Relaxed point defects in Ba6PtTi5O18 (P3m1)

Each is one defect in a periodic cell, named by the atoms that it adds and removes. Nearby atoms may have rearranged, and its site needn't be the most stable one. Unless it was free, the lattice is the bulk crystal's, which may come from another functional.

One interstitial Pt atom (Ba18O54Pt4Ti15, charge +2), loosely relaxed in r2SCAN:
91
Lattice="8.5973 4.9637 0 0 9.9273 0 0 0 14.0911" pbc="T T T"
Ti 2.828 1.633 0.739
Ti 5.73 6.602 0.724
Ti 8.585 11.591 0.723
Ba 5.658 3.269 2.101
O 6.938 5.911 2.14
Ba 8.56 8.238 2.138
Ba 2.815 8.261 2.137
O 8.586 12.982 2.137
O 1.574 0.909 2.201
O 4.392 5.878 2.234
O 7.282 10.793 2.237
O 2.857 3.14 2.251
O 1.27 5.826 2.253
O 5.68 8.119 2.253
O 4.147 10.832 2.252
Ti 2.883 1.666 3.404
Ti 5.616 6.661 3.415
Ti 8.568 11.461 3.416
Ba 8.243 4.759 3.904
Ba 2.851 4.912 4.36
Ba 5.676 9.942 4.364
O 1.374 2.474 4.594
O 5.675 4.909 4.588
O 1.442 7.436 4.625
O 4.253 7.448 4.608
O 7.161 7.456 4.625
O 2.831 9.877 4.595
O 8.578 9.884 4.605
O 7.095 12.384 4.593
O 4.279 12.396 4.656
Ti 5.701 3.293 5.608
Ti 2.843 8.139 5.641
Ti 8.473 8.321 5.643
Pt 1.396 0.805 5.737
O 0.004 1.721 6.91
O 1.482 4.18 6.867
O 4.341 4.196 6.902
O 7.214 4.165 6.853
O 2.886 6.665 6.873
O 1.493 9.07 6.912
O 4.363 9.12 6.869
O 7.217 9.094 6.872
O 5.805 11.588 6.907
Ba 5.728 6.593 6.995
Ba 8.573 11.59 6.997
Ba 3.234 1.869 7.481
Ti 2.853 5.005 7.823
Ti 5.761 9.895 7.825
Ti 8.548 4.935 7.872
O 1.341 0.774 9.25
O 7.317 5.726 9.222
O 1.594 5.759 9.239
O 0.021 8.436 9.225
O 5.786 8.426 9.244
Ba 0.041 3.336 9.259
Ba 5.801 3.348 9.288
O 2.882 3.513 9.304
O 4.192 5.754 9.261
Ba 2.911 8.293 9.259
O 4.486 10.663 9.3
O 7.082 10.679 9.262
Pt 0.032 0.019 10.553
Pt 2.887 5.009 10.572
Pt 5.782 9.924 10.573
Ba 2.881 1.662 11.445
Ba 0.024 6.63 11.398
Ba 5.755 6.631 11.398
O 0.024 1.698 11.698
O 1.422 4.138 11.72
O 4.34 4.126 11.705
O 2.888 6.687 11.706
O 1.481 9.1 11.701
O 4.296 9.089 11.721
O 7.233 9.086 11.711
O 5.743 11.625 11.701
O 7.144 14.05 11.695
Ti 0.011 3.338 12.714
Ti 2.897 8.269 12.712
Ti 5.725 13.231 12.705
O 1.422 2.476 13.946
O 4.286 2.474 13.944
O 5.712 4.953 13.928
O 1.419 7.425 13.918
O 7.14 7.444 13.919
O 2.856 9.922 13.945
O 7.143 12.396 13.929
Ba 8.587 4.96 14.004
O 4.263 7.458 13.956
O 8.591 9.891 13.956
Ba 2.85 4.962 14.084
Ba 5.723 9.916 14.086

One interstitial Pt atom (Ba18O54Pt4Ti15, charge +3, atomic moments summing to 0.9 μB), loosely relaxed in r2SCAN:
91
Lattice="8.5973 4.9637 0 0 9.9273 0 0 0 14.0911" pbc="T T T"
Ti 2.907 1.679 0.71
Ti 5.733 6.609 0.73
Ti 8.587 11.586 0.729
O 1.662 1.007 2.194
Ba 5.642 3.268 2.169
Ba 0.01 3.424 2.169
O 6.964 5.656 2.207
O 4.52 5.861 2.24
O 1.265 6.035 2.241
O 5.862 7.997 2.234
Ba 2.99 8.214 2.168
Pt 0.134 9.948 2.163
O 4.09 10.815 2.247
O 7.328 10.875 2.247
O 8.318 13.075 2.206
O 2.839 3.121 2.252
Ti 2.961 1.723 3.597
Ti 5.676 6.633 3.608
Ti 8.576 11.514 3.593
Ba 2.86 4.982 4.361
Ba 5.737 9.917 4.357
O 1.417 2.477 4.626
O 0.009 4.962 4.591
O 4.307 7.45 4.586
O 7.213 7.419 4.599
O 1.434 7.506 4.594
O 2.848 9.912 4.617
O 4.322 12.42 4.61
O 5.742 4.949 4.655
O 7.154 12.422 4.668
Ba 8.561 4.957 4.93
Ti 0.006 3.274 5.703
Ti 2.826 8.305 5.692
Ti 5.754 13.245 5.728
O 1.418 4.144 6.839
O 4.283 4.122 6.849
O 2.865 6.616 6.823
O 4.299 9.086 6.836
O 7.164 9.102 6.821
O 7.124 4.115 6.949
O 8.595 6.655 6.927
O 1.46 9.082 6.92
O 5.708 11.578 6.855
Ba 2.879 1.666 7.071
Ba 5.702 6.627 7.075
Ba 8.589 11.557 7.071
Ti 2.856 4.97 7.791
Ti 5.724 9.917 7.792
Ti 8.595 4.964 7.927
Ba 5.692 3.287 9.238
O 2.845 3.469 9.218
O 1.565 5.727 9.21
O 4.16 5.71 9.217
O 7.279 5.727 9.216
Ba 2.889 8.253 9.234
Ba 8.593 8.306 9.236
O 0.003 8.403 9.219
O 5.741 8.418 9.214
O 1.323 10.69 9.217
O 4.425 10.655 9.213
O 7.023 10.675 9.218
Pt 0.001 0.001 10.49
Pt 2.856 4.968 10.534
Pt 5.728 9.919 10.533
Ba 2.875 1.662 11.359
Ba 5.713 6.62 11.365
Ba 8.589 11.567 11.365
O 7.075 4.085 11.549
O 0.002 1.754 11.57
O 1.513 9.055 11.582
O 1.394 4.146 11.704
O 4.295 4.101 11.699
O 2.875 6.643 11.725
O 4.284 9.062 11.707
O 7.189 9.103 11.725
O 5.696 11.601 11.691
Ti 0.006 3.343 12.699
Ti 5.698 3.289 12.684
Ti 2.893 8.266 12.699
Ba 8.562 4.96 13.476
O 1.443 2.48 13.918
O 5.741 4.962 13.885
O 7.203 7.411 13.94
O 2.863 9.939 13.92
O 4.329 12.425 13.937
O 7.165 12.41 13.88
O 0.012 4.966 13.951
O 1.418 7.5 13.955
O 4.308 7.452 13.955
Ba 2.866 4.978 14.06
Ba 5.744 9.922 14.06

O in place of one Ba atom (Ba17O55Pt3Ti15, charge -2), loosely relaxed in r2SCAN:
90
Lattice="8.5973 4.9637 0 0 9.9273 0 0 0 14.0911" pbc="T T T"
Ba 2.875 4.966 0.024
Ba 0.017 9.927 0.023
Ba 5.729 9.929 0.008
Ti 0.011 6.62 0.832
Ti 5.753 6.627 0.806
Ti 2.894 1.68 0.872
O 2.846 3.12 2.209
O 4.42 5.843 2.228
O 1.266 5.863 2.234
O 7.001 5.87 2.234
O 5.701 8.076 2.204
Ba 2.845 8.258 2.195
Ba 8.581 8.254 2.169
O 7.289 10.828 2.226
O 8.583 13.046 2.233
Ba 5.72 13.207 2.191
O 1.568 10.818 2.255
O 4.131 10.839 2.253
Ti 5.652 6.55 3.501
Ti 8.543 11.537 3.539
Ti 2.786 11.487 3.605
Ba 2.837 4.901 4.3
Ba 5.665 9.9 4.334
Ba 8.563 14.833 4.35
O 1.319 2.473 4.523
O 2.847 9.861 4.543
O 4.331 2.517 4.581
O 5.744 4.942 4.589
O 1.434 7.404 4.624
O 4.266 7.413 4.587
O 7.122 7.47 4.571
O 8.523 9.89 4.563
O 7.143 12.403 4.597
Ti 8.485 8.177 5.597
Ti 2.824 8.181 5.738
Ti 5.651 13.165 5.687
O 1.392 4.339 6.545
O 8.468 6.602 6.791
O 1.443 9.034 6.847
O 4.341 9.039 6.832
O 5.791 11.584 6.841
O 4.43 4.214 6.869
O 2.901 6.631 6.878
O 7.169 9.085 6.855
O 7.233 14.04 6.868
Ba 5.727 6.598 7.036
Ba 8.575 11.585 7.07
O 1.943 3.261 7.4
Ti 5.655 9.936 7.771
Ti 0.066 9.962 7.759
Ti 2.945 4.798 7.88
O 1.292 0.745 9.241
Ba 0.016 3.262 9.245
O 1.598 5.612 9.197
O 7.307 5.696 9.218
Ba 2.873 8.337 9.206
O 5.752 8.412 9.239
O 4.472 10.647 9.231
O 7.068 10.671 9.24
Ba 5.77 13.19 9.215
O 4.201 5.704 9.251
O 0.042 8.407 9.251
O 3.08 3.437 9.428
Pt 0.004 9.924 10.543
Pt 5.764 9.922 10.545
Pt 2.913 4.983 10.598
Ba 0.02 6.616 11.422
Ba 5.747 6.627 11.422
Ba 2.89 11.578 11.423
O 0.001 1.708 11.686
O 1.436 4.129 11.733
O 2.827 6.721 11.69
O 1.469 9.122 11.733
O 4.284 9.094 11.714
O 7.228 9.093 11.731
O 5.737 11.634 11.694
O 7.143 14.042 11.726
O 4.356 4.192 11.787
Ti 0.033 3.311 12.748
Ti 2.871 8.3 12.746
Ti 5.759 13.245 12.754
O 4.303 7.425 13.936
O 7.176 7.439 13.942
O 1.424 2.47 13.952
O 0.012 4.948 13.965
O 5.762 4.94 13.984
O 1.436 7.447 13.959
O 2.879 9.905 13.981
O 4.314 12.4 13.955
O 7.163 12.399 13.951

O in place of one Ba atom (Ba17O55Pt3Ti15, charge -4), loosely relaxed in r2SCAN:
90
Lattice="8.5973 4.9637 0 0 9.9273 0 0 0 14.0911" pbc="T T T"
Ba 5.744 9.924 0.021
Ti 0.051 6.622 0.838
Ti 5.759 6.579 0.839
Ti 2.87 1.665 0.941
O 2.895 3.144 2.165
Ba 0.024 3.295 2.182
O 1.299 5.86 2.172
O 4.462 5.879 2.206
O 7.038 5.877 2.169
O 0.008 8.09 2.205
O 5.741 8.112 2.246
Ba 2.89 8.268 2.186
O 1.599 10.815 2.173
O 4.18 10.829 2.198
O 7.314 10.83 2.244
Ba 5.752 13.225 2.178
Ti 5.741 6.657 3.55
Ti 8.576 11.547 3.55
Ti 2.919 11.538 3.69
Ba 2.878 4.92 4.312
Ba 0.041 9.934 4.309
O 1.454 2.47 4.45
Ba 5.763 9.906 4.425
O 0.049 4.931 4.52
O 5.799 4.932 4.51
O 1.495 7.41 4.509
O 7.219 7.423 4.518
O 2.892 9.84 4.495
O 4.39 12.436 4.491
O 4.326 7.394 4.612
O 7.22 12.41 4.611
Ti 0.016 3.29 5.721
Ti 5.771 3.418 5.712
Ti 2.784 8.166 5.729
O 7.333 9.003 6.708
O 1.443 4.195 6.79
O 7.162 4.16 6.843
O 4.382 4.295 6.776
O 2.84 6.608 6.844
O 8.548 6.577 6.786
O 1.337 8.944 6.778
O 4.159 9.018 6.803
O 5.725 11.744 6.805
Ba 5.743 6.819 7.171
Ba 8.422 11.468 7.168
O 2.882 11.556 7.184
Ti 4.298 10.75 7.516
Ti 2.881 4.814 7.762
Ti 0.124 9.98 7.76
O 2.897 3.488 9.232
O 1.595 5.707 9.201
O 4.198 5.706 9.227
O 7.315 5.69 9.202
Ba 8.584 8.271 9.218
O 0.027 8.405 9.224
O 1.29 10.64 9.233
Ba 2.875 8.22 9.283
Ba 5.786 13.257 9.273
O 5.759 8.268 9.407
O 4.359 10.722 9.404
O 7.185 10.738 9.412
Pt 2.885 4.975 10.534
Pt -0.001 9.907 10.533
Pt 5.784 9.897 10.513
Ba 2.86 1.657 11.458
Ba 0.021 6.61 11.459
Ba 5.752 6.611 11.455
O 0.01 1.679 11.691
O 1.415 4.11 11.686
O 4.342 4.117 11.7
O 2.873 6.66 11.715
O 1.471 9.076 11.7
O 4.27 9.061 11.684
O 7.225 9.069 11.698
O 5.748 11.626 11.69
O 7.132 14.033 11.713
Ti 0.014 3.3 12.746
Ti 2.918 8.309 12.756
Ti 5.734 13.18 12.751
O 1.431 2.484 13.925
O 0.012 4.95 13.935
O 5.741 4.961 13.95
O 4.31 7.455 13.947
O 7.183 7.454 13.938
O 2.888 9.898 13.92
O 4.336 12.408 13.924
O 7.168 12.399 13.947
O 1.448 7.448 13.954
Ba 2.889 4.954 14.071
Ba 0.022 9.921 14.075

O in place of one Ti atom (Ba18O55Pt3Ti14, charge -2), loosely relaxed in r2SCAN:
90
Lattice="8.5973 4.9637 0 0 9.9273 0 0 0 14.0911" pbc="T T T"
Ti 0.022 6.619 0.836
Ti 5.742 6.603 0.837
Ti 3.14 11.42 0.893
O 4.432 10.666 1.843
O 1.483 1.056 2.16
O 2.695 3.156 2.15
O 5.712 8.063 2.241
Ba 2.894 8.214 2.212
Ba 8.498 8.329 2.219
O 7.332 10.878 2.24
Ba 5.795 13.244 2.211
O 4.438 5.818 2.251
O 1.295 5.869 2.252
O 7.03 5.867 2.26
O 0.048 8.14 2.253
O 2.519 1.858 2.847
Ti 0.004 6.647 3.555
Ti 5.715 6.595 3.556
Ba 5.554 10.028 4.242
Ba 0.095 0.086 4.366
Ba 2.839 4.838 4.363
O 4.477 2.608 4.61
O 4.259 7.362 4.629
O 7.068 7.519 4.641
O 2.842 9.708 4.612
O 8.488 9.974 4.64
O 7.22 12.487 4.629
O 5.81 4.999 4.654
O 1.442 7.357 4.652
O 1.206 2.612 4.761
Ti 5.74 3.322 5.648
Ti 2.857 8.255 5.646
Ti 8.496 8.332 5.668
Ba 2.833 1.669 6.711
O 4.29 4.143 6.877
O 1.395 4.183 6.924
O 7.176 4.152 6.934
O 2.859 6.596 6.938
O 8.535 6.626 6.924
O 1.418 9.101 6.877
O 4.283 9.097 6.874
O 5.728 11.597 6.875
Ba 5.713 6.623 7.049
O 7.121 9.125 6.955
Ba 8.586 11.596 7.048
Ti 0 0.018 7.819
Ti 2.848 4.948 7.82
Ti 5.684 9.952 7.806
Ba 0.004 3.304 9.249
Ba 5.724 3.308 9.227
Ba 2.861 8.285 9.224
O 4.414 10.691 9.242
O 2.879 3.449 9.259
O 1.566 5.717 9.281
O 4.195 5.721 9.263
O 7.294 5.711 9.281
O 0.007 8.396 9.262
O 5.708 8.415 9.254
O 1.316 10.672 9.257
O 7.032 10.7 9.253
Pt 5.739 9.925 10.547
Pt 2.89 4.96 10.559
Pt 0.015 9.906 10.559
Ba 0.008 6.586 11.419
Ba 5.764 6.626 11.419
Ba 2.881 11.574 11.415
O 0.01 1.67 11.701
O 1.42 4.12 11.7
O 4.369 4.123 11.703
O 2.889 6.633 11.735
O 1.48 9.042 11.702
O 4.276 9.057 11.705
O 7.224 9.064 11.663
O 5.76 11.624 11.708
O 7.162 14.038 11.734
Ti 2.878 8.252 12.738
Ti 5.757 13.239 12.741
Ti 0.105 3.245 12.782
O 1.392 2.504 13.889
O 4.313 2.514 13.91
O 2.836 9.901 13.905
Ba 5.846 9.86 13.94
Ba 2.87 4.941 14.049
O 5.745 4.943 13.972
O 0.019 4.974 13.965
O 1.462 7.445 13.97
O 4.299 7.43 13.973
O 7.168 7.424 13.966
O 7.177 12.42 13.972
Ba 0.015 9.933 14.051

O in place of one Ti atom (Ba18O55Pt3Ti14, charge -4), loosely relaxed in r2SCAN:
90
Lattice="8.5973 4.9637 0 0 9.9273 0 0 0 14.0911" pbc="T T T"
Ti 0.007 6.622 0.838
Ti 5.714 6.602 0.845
Ti 2.821 11.513 1.246
O 3.301 3.467 1.795
O 1.448 10.53 1.965
O 4.256 10.749 2.01
Ba 2.863 8.266 2.21
Ba 8.47 8.294 2.187
Ba 5.833 13.222 2.215
O 1.28 5.83 2.259
O 4.451 5.906 2.273
O 7.01 5.884 2.252
O 0.015 8.052 2.253
O 5.716 8.108 2.263
O 7.302 10.828 2.257
O 2.362 2.815 2.714
Ti 0.021 6.574 3.554
Ti 5.707 6.615 3.555
Ba 0.179 10.016 4.229
Ba 2.874 4.78 4.322
Ba 5.536 10.029 4.26
O 5.827 4.984 4.648
O 1.458 7.344 4.641
O 7.093 7.508 4.644
O 8.533 9.927 4.642
O 4.284 7.356 4.674
O 2.869 9.703 4.676
O 4.503 12.514 4.667
O 7.243 12.453 4.659
O 1.219 2.492 4.815
Ti 2.852 8.224 5.662
Ti 8.52 8.278 5.675
Ti 5.787 13.252 5.65
Ba 2.855 1.648 6.752
O 1.4 4.162 6.92
O 4.293 4.152 6.885
O 1.407 9.079 6.885
O 4.287 9.078 6.911
O 5.742 11.579 6.902
O 7.163 4.136 6.971
O 2.85 6.593 6.954
O 8.516 6.626 6.955
O 7.129 9.108 6.953
Ba 5.719 6.611 7.053
Ba 8.59 11.58 7.051
Ti 0.005 0.011 7.825
Ti 2.853 4.931 7.818
Ti 5.699 9.936 7.819
O 2.866 3.437 9.248
O 1.326 10.68 9.241
Ba 0.009 3.292 9.268
O 1.54 5.716 9.267
O 4.186 5.718 9.255
O 7.284 5.723 9.286
Ba 2.865 8.282 9.259
O 0.006 8.404 9.272
O 5.718 8.393 9.265
O 4.425 10.686 9.257
O 7.056 10.68 9.253
Ba 5.731 13.231 9.26
Pt 2.87 4.968 10.547
Pt 0.009 9.922 10.563
Pt 5.752 9.917 10.552
Ba 0.001 6.62 11.441
Ba 5.75 6.614 11.448
Ba 2.883 11.582 11.504
O 0.026 1.685 11.72
O 1.404 4.122 11.704
O 4.365 4.142 11.665
O 2.887 6.667 11.675
O 1.475 9.054 11.685
O 4.292 9.062 11.692
O 7.216 9.065 11.693
O 5.808 11.629 11.655
O 7.149 14.049 11.7
Ti 0.052 3.276 12.811
Ti 2.879 8.349 12.788
Ti 5.681 13.193 12.788
O 4.386 12.392 13.799
Ba 2.847 5.005 13.942
O 2.872 9.874 13.86
O 1.362 2.547 13.969
O 5.722 4.962 13.977
Ba 8.592 4.963 14.034
O 1.441 7.428 13.964
O 4.29 7.439 13.973
O 7.14 7.444 13.964
Ba 5.713 9.935 14.047
O 8.575 9.933 13.963
O 7.182 12.414 13.974

O in place of one Ti atom (Ba18O55Pt3Ti14, charge -6), loosely relaxed in r2SCAN:
90
Lattice="8.5973 4.9637 0 0 9.9273 0 0 0 14.0911" pbc="T T T"
Ba 0.155 0.091 0.02
Ba 2.865 4.781 0.018
Ba 5.567 10.021 0.012
Ti 5.73 6.628 0.793
Ti 8.588 11.579 0.798
Ba 5.794 3.346 2.028
Ba 2.869 8.193 2.026
Ba 8.533 8.311 2.045
O 1.381 0.817 2.197
O 2.871 3.348 2.197
O 1.257 5.832 2.212
O 4.472 5.843 2.204
O 7.036 5.912 2.209
O 0.052 8.097 2.214
O 5.692 8.1 2.19
O 4.313 10.725 2.193
O 7.287 10.886 2.192
Ti 2.854 1.653 2.865
Ti 0.012 6.618 3.534
Ti 5.742 6.608 3.529
Ba 0.184 0.108 4.319
O 0.899 2.809 4.322
O 4.877 2.825 4.307
Ba 2.888 4.743 4.318
O 2.809 9.254 4.306
Ba 5.522 10.037 4.316
O 6.001 5.1 4.689
O 1.461 7.105 4.696
O 4.276 7.168 4.672
O 6.935 7.616 4.668
O 8.301 10.044 4.67
O 2.913 11.555 4.669
O 7.416 12.59 4.686
Ti 2.868 8.106 5.585
Ti 8.461 8.359 5.571
Ti 5.877 13.307 5.589
O -0.001 1.659 6.798
O 1.424 4.147 6.797
O 4.302 4.134 6.803
O 1.432 9.088 6.803
O 4.294 9.096 6.79
O 5.74 11.586 6.792
O 7.198 4.162 6.982
Ba -0.001 6.617 7.007
O 2.875 6.579 6.984
Ba 5.735 6.617 7.002
O 7.13 9.113 6.981
Ba 2.862 1.658 7.09
Ti 0.047 0.029 7.767
Ti 2.864 4.912 7.767
Ti 5.686 9.949 7.763
O 1.345 0.776 9.199
Ba 5.74 3.317 9.234
O 2.862 3.412 9.196
O 1.529 5.684 9.2
O 4.204 5.683 9.206
O 7.307 5.767 9.199
Ba 2.865 8.261 9.234
Ba 8.586 8.283 9.234
O 0.042 8.41 9.205
O 5.682 8.411 9.2
O 4.388 10.704 9.182
O 7.023 10.726 9.201
Pt 0.012 0.011 10.491
Pt 2.863 4.948 10.491
Pt 5.711 9.939 10.488
Ba 5.728 6.621 11.425
Ba 8.594 11.581 11.427
O 1.369 4.148 11.616
O 4.35 4.149 11.628
O 7.155 4.138 11.588
O 2.864 6.623 11.591
O 8.556 6.667 11.619
O 1.442 9.042 11.628
O 4.269 9.049 11.615
O 7.157 9.104 11.601
O 5.766 11.631 11.617
Ba 2.866 1.655 11.658
Ti 5.736 3.32 12.732
Ti 2.855 8.264 12.732
Ti 8.591 8.276 12.732
O 1.235 2.599 13.809
O 4.501 2.598 13.813
O 2.861 9.695 13.812
O 5.818 5.001 13.882
O 1.445 7.351 13.886
O 4.295 7.357 13.876
O 7.098 7.494 13.884
O 8.518 9.965 13.886
O 7.242 12.465 13.879

O in place of one Ti atom (Ba18O55Pt3Ti14, charge -5, atomic moments summing to 0.9 μB), loosely relaxed in r2SCAN:
90
Lattice="8.5973 4.9637 0 0 9.9273 0 0 0 14.0911" pbc="T T T"
Ba 0.148 0.095 0.036
Ba 2.859 4.784 0.035
Ba 5.576 10.016 0.009
Ti 5.731 6.627 0.765
Ti 8.589 11.579 0.763
Ba 0.007 3.303 2.102
Ba 5.754 3.322 2.053
Ba 2.866 8.251 2.061
O 1.401 0.85 2.247
O 1.275 5.856 2.202
O 4.464 5.855 2.211
O 7.025 5.894 2.204
O 0.028 8.096 2.212
O 5.707 8.103 2.188
O 4.277 10.763 2.201
O 7.299 10.861 2.186
O 2.828 3.315 2.251
Ti 2.858 1.651 2.97
Ti 0.013 6.609 3.484
Ti 5.745 6.615 3.487
Ba 0.049 0.027 4.302
O 4.65 2.955 4.336
Ba 2.87 4.902 4.303
O 2.629 9.411 4.346
Ba 5.662 9.971 4.259
O 1.212 2.6 4.496
O 4.284 7.334 4.627
O 7.097 7.544 4.59
O 8.485 9.934 4.589
O 7.265 12.477 4.633
O 5.924 5.108 4.686
O 1.409 7.209 4.678
O 3.473 11.258 4.784
Ti 5.806 3.362 5.603
Ti 2.849 8.191 5.598
Ti 8.581 8.281 5.561
O 4.3 4.145 6.834
O 1.419 4.151 6.83
O 8.575 6.621 6.833
O 1.419 9.09 6.837
O 4.269 9.102 6.787
O 5.717 11.604 6.79
O 7.176 4.153 6.915
O 2.86 6.596 6.915
O 7.125 9.122 6.881
Ba 5.737 6.632 6.983
Ba 8.589 11.571 6.983
Ba 2.811 1.678 7.145
Ti 5.692 9.947 7.73
Ti 0.012 0.01 7.778
Ti 2.864 4.943 7.775
O 1.319 0.773 9.201
Ba 5.73 3.32 9.234
O 2.857 3.43 9.198
O 1.531 5.707 9.194
O 4.184 5.71 9.2
O 7.283 5.749 9.196
Ba 2.852 8.274 9.233
Ba 8.575 8.285 9.23
O 0.01 8.411 9.201
O 5.689 8.422 9.17
O 4.387 10.704 9.158
O 7.014 10.713 9.17
Pt 2.855 4.959 10.497
Pt 8.59 4.973 10.5
Pt 5.705 9.941 10.475
Ba 5.722 6.626 11.416
Ba 8.585 11.584 11.415
O 1.365 4.149 11.617
O 7.143 4.137 11.595
O 4.338 4.151 11.632
O 2.856 6.631 11.596
O 8.549 6.667 11.62
O 1.434 9.052 11.633
O 4.263 9.058 11.61
O 7.15 9.107 11.594
O 5.748 11.631 11.612
Ba 2.852 1.657 11.66
Ti 5.728 3.319 12.727
Ti 2.853 8.271 12.728
Ti 8.586 8.277 12.736
O 1.233 2.596 13.807
O 4.498 2.603 13.82
O 2.857 9.694 13.819
O 5.808 5.002 13.886
O 1.44 7.36 13.888
O 4.295 7.365 13.878
O 7.102 7.495 13.89
O 8.524 9.958 13.89
O 7.234 12.455 13.876

O in place of one Ti atom (Ba18O55Pt3Ti14, charge +1, atomic moments summing to 2.7 μB), loosely relaxed in r2SCAN:
90
Lattice="8.5973 4.9637 0 0 9.9273 0 0 0 14.0911" pbc="T T T"
Ba 0.01 9.919 0.017
Ti 0.008 6.579 0.8
Ti 5.76 6.598 0.831
Ti 2.902 11.589 0.799
Ba 5.714 3.323 2.145
Ba 8.575 8.277 2.146
O 1.539 0.9 2.244
O 2.834 3.128 2.232
O 1.256 5.899 2.199
O 4.452 5.87 2.222
O 7.015 5.875 2.195
O 5.738 8.098 2.224
Ba 2.873 8.266 2.16
O 4.115 10.85 2.198
O 7.303 10.868 2.23
O 8.584 13.105 2.244
Ti 2.738 1.626 3.478
Ti 5.696 6.64 3.52
Ti 8.557 11.704 3.477
Ba 2.842 4.995 4.281
Ba 5.69 9.931 4.281
Ba 8.548 4.99 4.352
O 1.399 2.469 4.637
O 5.722 4.914 4.611
O 0.001 4.968 4.59
O 1.448 7.445 4.576
O 4.35 7.413 4.578
O 7.201 7.475 4.609
O 2.872 9.911 4.578
O 4.295 12.403 4.589
O 7.156 12.442 4.636
Ti 5.563 3.258 5.577
Ti 8.556 8.443 5.578
Ti 2.83 8.293 5.653
O 2.925 6.487 6.794
O 4.439 9.11 6.795
O 1.431 4.041 6.861
O 4.357 4.06 6.878
O 7.342 4.328 6.858
O 8.517 6.359 6.85
O 1.737 8.922 6.892
O 7.257 9.082 6.877
O 5.813 11.627 6.86
Ba 5.713 6.627 7.021
Ba 0.04 6.787 7.086
Ba 2.739 11.459 7.086
O 8.216 5.18 7.564
Ti 2.853 4.92 7.774
Ti 5.761 9.958 7.774
Ba 5.731 3.313 9.241
O 2.885 3.426 9.246
O 1.576 5.684 9.199
O 4.17 5.696 9.218
Ba 2.885 8.26 9.248
Ba 8.592 8.267 9.243
O 5.748 8.428 9.217
O 4.462 10.681 9.199
O 7.072 10.675 9.247
O 1.35 0.813 9.476
O 7.201 5.766 9.507
O 8.563 13.31 9.477
Pt 2.874 4.947 10.534
Pt 0.009 9.919 10.525
Pt 5.748 9.923 10.534
Ba 0.015 6.567 11.476
Ba 5.689 6.64 11.493
Ba 2.914 11.59 11.477
O 0.016 1.637 11.71
O 1.404 4.093 11.692
O 4.35 4.12 11.69
O 2.86 6.649 11.693
O 1.458 9.083 11.666
O 4.266 9.086 11.692
O 7.202 9.059 11.69
O 5.753 11.624 11.693
O 7.185 14.053 11.709
Ti 0.011 3.281 12.742
Ti 5.759 13.236 12.74
Ti 2.885 8.259 12.752
O 1.418 2.491 13.948
O 4.303 2.49 13.934
O 5.733 4.953 13.93
O 7.174 7.447 13.93
O 1.428 7.453 13.936
O 4.279 7.455 13.943
O 2.855 9.924 13.935
O 8.59 9.915 13.935
O 7.147 12.414 13.948
Ba 2.877 4.968 14.084
Ba 5.729 9.911 14.084

O in place of one Pt atom (Ba18O55Pt2Ti15, charge -2), loosely relaxed in r2SCAN:
90
Lattice="8.5973 4.9637 0 0 9.9273 0 0 0 14.0911" pbc="T T T"
Ba 2.844 5.01 0.041
Ba 5.741 9.944 0.029
Ti 5.779 6.623 0.798
Ti 8.588 11.698 0.78
Ti 2.772 1.632 0.851
O 1.575 0.915 2.174
Ba 0 3.305 2.193
Ba 5.772 3.342 2.197
O 4.46 5.857 2.231
O 7.025 5.876 2.236
O 0.002 8.124 2.208
Ba 2.863 8.288 2.177
O 7.29 10.885 2.238
O 2.864 3.148 2.276
O 1.306 5.892 2.263
O 5.736 8.11 2.254
O 4.162 10.849 2.257
Ti 0.018 6.537 3.479
Ti 5.711 6.629 3.494
Ti 2.961 11.616 3.531
Ba 0.021 9.916 4.336
Ba 2.871 4.957 4.361
Ba 5.752 9.914 4.357
O 1.406 2.452 4.636
O 5.729 4.939 4.608
O 4.303 7.428 4.613
O 7.179 7.446 4.6
O 1.471 7.454 4.589
O 2.895 9.89 4.582
O 8.593 9.932 4.572
O 4.295 12.402 4.591
O 7.15 12.439 4.627
Ti 8.593 8.133 5.728
Ti 2.814 8.288 5.664
Ti 5.84 13.283 5.705
O 4.252 4.12 6.845
O 1.451 9.098 6.763
O 7.143 9.096 6.848
O 5.702 11.546 6.846
O 1.408 4.128 6.871
O 7.064 4.124 6.886
O 2.852 6.602 6.862
O 8.502 6.683 6.892
O 4.299 9.06 6.879
Ba 8.596 11.538 6.948
Ba 5.729 6.588 6.997
Ba 2.848 11.551 6.98
Ti 2.852 4.954 7.795
Ti 5.732 9.9 7.791
Ti 0.153 9.761 8.13
O 0.138 8.213 8.991
O 1.387 10.698 9.04
O 1.573 5.699 9.234
O 4.187 5.69 9.205
O 4.406 10.633 9.218
O 7.03 10.681 9.212
Ba 5.627 13.135 9.167
Ba 0.023 3.268 9.275
O 2.841 3.444 9.254
Ba 2.871 8.262 9.265
O 5.778 8.404 9.265
O 7.192 5.483 9.394
Pt 2.881 4.977 10.548
Pt 5.735 9.952 10.547
O 7.702 5.088 10.748
Ba 2.699 1.564 11.326
Ba 0.044 6.729 11.306
O 7.042 13.828 11.284
Ba 5.719 6.69 11.472
O 0.091 1.976 11.744
O 2.946 6.653 11.707
O 4.323 9.097 11.734
O 5.667 11.638 11.706
O 4.276 4.123 11.752
O 1.428 4.293 11.773
O 1.573 9.025 11.754
O 7.191 9.227 11.757
Ti 0.016 3.44 12.726
Ti 2.872 8.294 12.715
Ti 5.552 3.259 12.793
Ba 0.008 0.054 13.865
O 5.815 4.976 13.854
O 7.189 12.491 13.862
O 1.47 2.547 13.982
O 4.345 2.532 14.011
O 4.353 7.439 14.004
O 1.474 7.478 13.976
O 7.184 7.486 13.979
O 2.896 9.963 13.953
O 0.007 5.041 14.055
